Relaxed structures from a DFT study of tBuCOOH adsorbed on α-cristobalite SiO2(101) with 4.9 single silanols per nm²

They can include metastable forms and reference structures, such as a clean host or a free molecule. Learned potentials proposed many of the starting structures, and made any amorphous part.

A slab (C5H26O66Si32), relaxed in r2SCAN+rVV10 with the first 40 atoms held:
129
Lattice="12.8567 0 0 -2.0524 12.6918 0 0 0 29" pbc="T T F"
H 7.08 2.814 5
H 3.353 5.987 5
H -0.375 9.16 5
H 8.755 12.333 5
H 1.73 0.184 5.474
H 10.859 3.357 5.474
H 7.132 6.53 5.474
H 3.405 9.703 5.474
O 5.86 1.102 6.332
O 2.133 4.275 6.332
O 11.262 7.448 6.332
O 7.535 10.621 6.332
Si 6.589 2.542 6.355
Si 2.862 5.715 6.355
Si -0.866 8.888 6.355
Si 8.264 12.061 6.355
Si 2.254 0.294 6.843
O 9.267 0.518 6.773
Si 11.383 3.467 6.843
O 5.539 3.691 6.773
Si 7.656 6.64 6.843
O 1.812 6.864 6.773
Si 3.929 9.813 6.843
O 10.941 10.037 6.773
O 0 2.816 6.898
O 9.129 5.989 6.898
O 5.402 9.162 6.898
O 1.675 12.335 6.898
Si 5.232 0.017 7.345
O 2.383 1.84 7.29
Si 1.505 3.19 7.345
O 11.512 5.013 7.29
Si 10.634 6.363 7.345
O 7.785 8.186 7.29
Si 6.907 9.536 7.345
O 4.058 11.358 7.29
O 7.806 2.577 7.414
O 4.078 5.75 7.414
O 0.351 8.923 7.414
O 9.48 12.096 7.414
Si 5.38 4.894 7.85
Si 9.099 1.718 7.851
O 10.408 2.667 7.866
O 6.68 5.851 7.861
Si 1.65 8.062 7.851
O 2.951 9.02 7.865
Si 10.78 11.241 7.856
O -0.771 12.191 7.864
O 5.23 0.649 8.83
O 1.55 3.808 8.834
O 10.663 7.003 8.824
O 6.942 10.18 8.822
O 8.843 1.151 9.341
O 5.208 4.326 9.349
O 1.452 7.47 9.342
O 10.598 10.699 9.371
O 0.079 2.129 10.212
O 9.242 5.296 10.225
O 5.457 8.515 10.203
Si 4.588 0.433 10.292
Si 0.881 3.539 10.275
Si 10.005 6.724 10.265
Si 6.259 9.921 10.253
O 1.756 11.699 10.306
O 3.582 1.637 10.647
O -0.144 4.751 10.589
O 8.969 7.916 10.607
O 5.245 11.127 10.592
Si 9.364 1.322 10.863
Si 5.681 4.551 10.882
Si 1.928 7.666 10.878
Si 11.041 10.884 10.918
O 10.836 0.684 10.985
O 7.149 3.932 11.138
O 3.41 7.079 11.116
O 5.813 6.121 11.248
O 2.027 9.238 11.241
O -0.338 10.284 11.176
Si 12.344 1.131 11.348
O 9.505 2.877 11.278
Si 4.951 7.479 11.35
O 5.774 0.439 11.388
O 2.008 3.54 11.432
Si 8.702 4.276 11.374
O 11.168 6.746 11.388
O 7.412 9.909 11.389
Si 1.219 10.62 11.383
O -1.727 12.435 11.375
Si -0.375 5.864 11.742
Si 8.733 9.045 11.744
Si 5.018 12.24 11.748
O 8.357 0.523 11.848
Si 3.383 2.759 11.817
O 4.614 3.807 11.823
O 0.891 6.871 11.832
O 9.998 10.05 11.832
O 12.419 1.921 12.764
O 8.945 4.979 12.827
O 5.16 8.194 12.804
O 1.437 11.221 12.896
O -0.72 5.117 13.147
O 4.649 11.493 13.15
H -0.429 4.198 13.223
H 9.854 4.938 13.157
H 6.053 8.131 13.169
O 8.403 8.326 13.169
H 4.938 10.578 13.246
H 2.346 11.429 13.16
O 3.335 2.123 13.287
H 8.719 7.423 13.287
H 0.12 1.516 13.464
H 2.641 1.507 13.569
H 9.136 12.086 13.952
H 0.229 11.257 14.076
O 1.234 0.617 14.346
H 9.652 10.486 14.515
O -0.525 11.132 14.71
C 9.348 11.481 14.837
C -1.182 12.258 14.872
H 11.736 1.455 15.329
H 8.424 11.396 15.413
C 10.426 12.135 15.723
C 12.014 0.826 16.174
H 11.006 10.241 16.633
H -0.066 1.341 16.743
H 11.136 0.716 16.812
C 10.703 11.241 16.937
H 9.794 11.163 17.535
H -1.368 11.664 17.567

A slab (C5H26O66Si32), relaxed in r2SCAN+rVV10 with the first 40 atoms held:
129
Lattice="12.8567 0 0 -2.0524 12.6918 0 0 0 29" pbc="T T F"
H 7.08 2.814 5
H 3.353 5.987 5
H -0.375 9.16 5
H 8.755 12.333 5
H 1.73 0.184 5.474
H 10.859 3.357 5.474
H 7.132 6.53 5.474
H 3.405 9.703 5.474
O 5.86 1.102 6.332
O 2.133 4.275 6.332
O 11.262 7.448 6.332
O 7.535 10.621 6.332
Si 6.589 2.542 6.355
Si 2.862 5.715 6.355
Si -0.866 8.888 6.355
Si 8.264 12.061 6.355
Si 2.254 0.294 6.843
O 9.267 0.518 6.773
Si 11.383 3.467 6.843
O 5.539 3.691 6.773
Si 7.656 6.64 6.843
O 1.812 6.864 6.773
Si 3.929 9.813 6.843
O 10.941 10.037 6.773
O 0 2.816 6.898
O 9.129 5.989 6.898
O 5.402 9.162 6.898
O 1.675 12.335 6.898
Si 5.232 0.017 7.345
O 2.383 1.84 7.29
Si 1.505 3.19 7.345
O 11.512 5.013 7.29
Si 10.634 6.363 7.345
O 7.785 8.186 7.29
Si 6.907 9.536 7.345
O 4.058 11.358 7.29
O 7.806 2.577 7.414
O 4.078 5.75 7.414
O 0.351 8.923 7.414
O 9.48 12.096 7.414
Si 9.106 1.722 7.856
O 10.411 2.672 7.865
Si 5.372 4.891 7.851
O 6.68 5.84 7.866
Si 1.653 8.066 7.85
O 2.953 9.024 7.862
Si 10.779 11.235 7.852
O -0.777 12.193 7.865
O 5.268 0.659 8.822
O 1.502 3.822 8.83
O 10.679 6.981 8.834
O 6.937 10.175 8.824
O 5.115 4.324 9.341
O 1.48 7.499 9.349
O 10.581 10.644 9.343
O 8.922 1.18 9.371
O 9.21 5.299 10.212
O 5.516 8.466 10.225
O 1.732 11.684 10.203
Si 4.585 0.399 10.254
O 0.086 2.175 10.305
Si 0.862 3.604 10.292
Si 10.011 6.71 10.275
Si 6.279 9.895 10.264
O 3.57 1.604 10.594
O -0.148 4.803 10.65
O 8.985 7.92 10.59
O 5.242 11.086 10.607
Si 9.367 1.364 10.918
Si 5.638 4.494 10.862
Si 1.954 7.721 10.882
Si 11.057 10.837 10.878
O 7.11 3.856 10.984
O 3.423 7.103 11.135
O -0.317 10.249 11.113
O 10.845 0.765 11.174
O -1.7 12.407 11.246
Si 8.617 4.302 11.348
O 5.778 6.049 11.28
O 2.084 9.29 11.252
Si 1.224 10.649 11.35
O 5.739 0.387 11.39
Si 12.402 1.099 11.383
O 9.454 2.913 11.377
O 2.049 3.611 11.387
O 11.139 6.712 11.431
Si 4.975 7.447 11.373
O 7.441 9.917 11.388
Si 3.344 2.719 11.748
Si 8.754 9.034 11.742
Si 5.007 12.215 11.745
O 8.325 0.527 11.831
O 4.631 3.694 11.848
Si -0.345 5.928 11.817
O 0.888 6.973 11.823
O 10.021 10.04 11.832
O 8.694 5.094 12.763
O 5.216 8.151 12.826
O 1.43 11.366 12.804
O -0.238 1.704 12.896
O 8.41 8.289 13.148
H 3.263 1.058 13.248
H 0.671 1.912 13.16
O 2.974 1.974 13.15
H 8.7 7.369 13.223
H 6.124 8.109 13.158
H 2.322 11.3 13.172
O 4.677 11.495 13.169
O -0.396 5.294 13.289
H 4.992 10.591 13.284
H 9.251 4.689 13.465
H 11.767 4.678 13.571
H 7.471 2.455 13.952
H 11.417 1.737 14.078
O 10.362 3.787 14.35
H 8.025 0.89 14.574
O 10.664 1.61 14.713
C 7.695 1.888 14.859
C 10.001 2.733 14.873
H 7.941 4.573 15.264
H 6.772 1.798 15.436
C 8.751 2.602 15.722
C 8.245 3.985 16.129
H 9.395 0.76 16.696
H 9.008 4.543 16.674
H 7.375 3.869 16.776
C 9.056 1.759 16.966
H 8.149 1.668 17.565
H 9.824 2.229 17.583

A slab (C5H26O66Si32), relaxed in r2SCAN+rVV10 with the first 40 atoms held:
129
Lattice="12.8567 0 0 -2.0524 12.6918 0 0 0 29" pbc="T T F"
H 7.08 2.814 5
H 3.353 5.987 5
H -0.375 9.16 5
H 8.755 12.333 5
H 1.73 0.184 5.474
H 10.859 3.357 5.474
H 7.132 6.53 5.474
H 3.405 9.703 5.474
O 5.86 1.102 6.332
O 2.133 4.275 6.332
O 11.262 7.448 6.332
O 7.535 10.621 6.332
Si 6.589 2.542 6.355
Si 2.862 5.715 6.355
Si -0.866 8.888 6.355
Si 8.264 12.061 6.355
Si 2.254 0.294 6.843
O 9.267 0.518 6.773
Si 11.383 3.467 6.843
O 5.539 3.691 6.773
Si 7.656 6.64 6.843
O 1.812 6.864 6.773
Si 3.929 9.813 6.843
O 10.941 10.037 6.773
O 0 2.816 6.898
O 9.129 5.989 6.898
O 5.402 9.162 6.898
O 1.675 12.335 6.898
Si 5.232 0.017 7.345
O 2.383 1.84 7.29
Si 1.505 3.19 7.345
O 11.512 5.013 7.29
Si 10.634 6.363 7.345
O 7.785 8.186 7.29
Si 6.907 9.536 7.345
O 4.058 11.358 7.29
O 7.806 2.577 7.414
O 4.078 5.75 7.414
O 0.351 8.923 7.414
O 9.48 12.096 7.414
Si 9.1 1.718 7.851
O 10.408 2.668 7.866
Si 5.379 4.893 7.853
O 6.68 5.85 7.862
Si 1.65 8.062 7.851
O 2.951 9.02 7.865
Si 10.781 11.241 7.856
O -0.771 12.191 7.864
O 5.23 0.659 8.825
O 1.553 3.821 8.826
O 10.661 7 8.826
O 6.94 10.177 8.824
O 8.85 1.149 9.342
O 1.452 7.469 9.342
O 5.203 4.326 9.353
O 10.602 10.697 9.372
O 0.067 2.145 10.184
O 9.224 5.31 10.235
O 5.47 8.506 10.215
Si 4.586 0.432 10.284
Si 0.875 3.551 10.262
Si 10.003 6.731 10.27
Si 6.262 9.918 10.259
O 1.767 11.69 10.281
O 3.565 1.62 10.649
O -0.149 4.763 10.576
O 8.982 7.936 10.613
O 5.244 11.121 10.597
Si 9.366 1.328 10.865
Si 5.67 4.537 10.891
Si 1.926 7.665 10.877
Si 11.049 10.899 10.917
O 10.841 0.697 11.002
O 7.142 3.926 11.144
O 3.408 7.08 11.117
O 2.027 9.236 11.239
O -0.331 10.303 11.185
Si 12.354 1.151 11.334
O 9.501 2.885 11.274
O 5.798 6.106 11.266
O 5.773 0.441 11.38
O 2.004 3.549 11.414
Si 8.693 4.28 11.379
O 11.164 6.746 11.395
Si 4.95 7.473 11.359
O 7.418 9.92 11.393
Si 1.232 10.626 11.374
O -1.72 12.454 11.354
Si -0.377 5.864 11.741
Si 8.743 9.063 11.75
Si 5.017 12.244 11.744
O 8.356 0.526 11.846
Si 3.36 2.746 11.813
O 4.608 3.777 11.829
O 0.889 6.872 11.832
O 10.002 10.077 11.843
O 12.485 1.965 12.732
O 8.936 4.974 12.835
O 5.156 8.188 12.813
O 1.48 11.245 12.875
O -0.712 5.104 13.14
H 2.397 11.431 13.13
H -0.42 4.184 13.203
H 9.844 4.93 13.165
H 6.047 8.122 13.182
O 8.413 8.35 13.178
O 4.639 11.508 13.15
O 3.271 2.107 13.283
H 8.743 7.454 13.31
H 4.941 10.599 13.266
H 0.079 1.486 13.464
H 2.568 1.492 13.54
H 9.084 11.709 13.713
H 0.275 11.225 14.039
O 1.093 0.476 14.336
H 11.179 0.625 14.458
O -0.512 11.004 14.605
C 9.105 12.247 14.663
C -1.279 12.058 14.763
H 10.075 9.703 15.017
H 8.178 12.025 15.194
C 10.293 11.804 15.532
C 10.137 10.331 15.905
H 12.531 1.035 16.543
H 10.97 9.982 16.515
H 9.216 10.205 16.476
C 10.353 12.674 16.798
H -1.678 12.372 17.445
H 9.423 12.558 17.356

A slab (C5H26O66Si32), relaxed in r2SCAN+rVV10 with the first 40 atoms held:
129
Lattice="12.8567 0 0 -2.0524 12.6918 0 0 0 29" pbc="T T F"
H 7.08 2.814 5
H 3.353 5.987 5
H -0.375 9.16 5
H 8.755 12.333 5
H 1.73 0.184 5.474
H 10.859 3.357 5.474
H 7.132 6.53 5.474
H 3.405 9.703 5.474
O 5.86 1.102 6.332
O 2.133 4.275 6.332
O 11.262 7.448 6.332
O 7.535 10.621 6.332
Si 6.589 2.542 6.355
Si 2.862 5.715 6.355
Si -0.866 8.888 6.355
Si 8.264 12.061 6.355
Si 2.254 0.294 6.843
O 9.267 0.518 6.773
Si 11.383 3.467 6.843
O 5.539 3.691 6.773
Si 7.656 6.64 6.843
O 1.812 6.864 6.773
Si 3.929 9.813 6.843
O 10.941 10.037 6.773
O 0 2.816 6.898
O 9.129 5.989 6.898
O 5.402 9.162 6.898
O 1.675 12.335 6.898
Si 5.232 0.017 7.345
O 2.383 1.84 7.29
Si 1.505 3.19 7.345
O 11.512 5.013 7.29
Si 10.634 6.363 7.345
O 7.785 8.186 7.29
Si 6.907 9.536 7.345
O 4.058 11.358 7.29
O 7.806 2.577 7.414
O 4.078 5.75 7.414
O 0.351 8.923 7.414
O 9.48 12.096 7.414
Si 9.108 1.721 7.849
Si 10.774 11.237 7.849
O 10.408 2.678 7.862
Si 5.377 4.89 7.852
O 6.679 5.846 7.864
Si 1.651 8.066 7.855
O 2.954 9.02 7.864
O -0.774 12.186 7.866
O 5.273 0.627 8.838
O 1.539 3.832 8.823
O 10.674 7.007 8.822
O 6.908 10.177 8.827
O 8.938 1.153 9.35
O 5.185 4.293 9.342
O 10.514 10.67 9.338
O 1.462 7.511 9.363
O 0.134 2.124 10.23
O 9.201 5.337 10.205
Si 4.614 0.373 10.287
Si 0.888 3.557 10.268
Si 9.998 6.745 10.257
O 5.471 8.527 10.266
Si 6.262 9.944 10.286
O 1.744 11.666 10.251
O 3.603 1.595 10.605
O -0.15 4.744 10.616
O 8.981 7.947 10.6
O 5.267 11.155 10.658
Si 9.427 1.377 10.877
Si 5.67 4.508 10.873
Si 1.927 7.7 10.903
Si 11.044 10.835 10.856
O -0.344 10.184 10.965
O 10.896 0.758 11.125
O 7.148 3.907 11.113
O 3.401 7.094 11.147
O 9.552 2.945 11.249
O 5.779 6.079 11.219
Si 8.689 4.303 11.35
O 2.016 9.254 11.342
O -1.659 12.39 11.272
O 5.752 0.375 11.436
Si 12.449 1.096 11.37
O 2.051 3.586 11.392
O 11.153 6.736 11.392
Si 4.956 7.458 11.374
O 7.447 9.942 11.386
Si 1.159 10.627 11.351
Si 3.37 2.715 11.75
Si 8.749 9.064 11.749
O 8.37 0.626 11.828
O 4.633 3.724 11.839
Si -0.381 5.877 11.75
O 0.885 6.881 11.838
O 10.03 10.049 11.844
Si 5.075 12.286 11.814
O -0.173 1.792 12.828
O 8.898 5.012 12.808
O 1.23 11.364 12.795
O 5.17 8.071 12.862
H 0.735 1.753 13.16
O 3.025 1.981 13.164
H 9.794 4.957 13.165
O -0.707 5.161 13.179
H 6.087 8.172 13.154
O 8.399 8.328 13.161
H 3.345 1.076 13.267
H -0.395 4.255 13.29
H 8.693 7.415 13.261
O 5 11.658 13.298
H 1.693 10.871 13.497
H 4.186 11.19 13.571
H 2.976 6.821 13.976
H 1.023 8.41 14.17
O 3.028 10.175 14.375
H 5.185 9.979 15.047
C 3.096 6.838 15.06
C 3.443 9.289 15.11
H 4.146 6.668 15.293
C 1.137 8.393 15.255
H 2.503 6.024 15.482
O 4.71 9.264 15.506
H 0.526 7.575 15.64
C 2.593 8.164 15.655
H 0.752 9.331 15.658
C 2.734 8.133 17.183
H 3.761 7.929 17.483
H 2.093 7.344 17.579
H 2.423 9.079 17.631
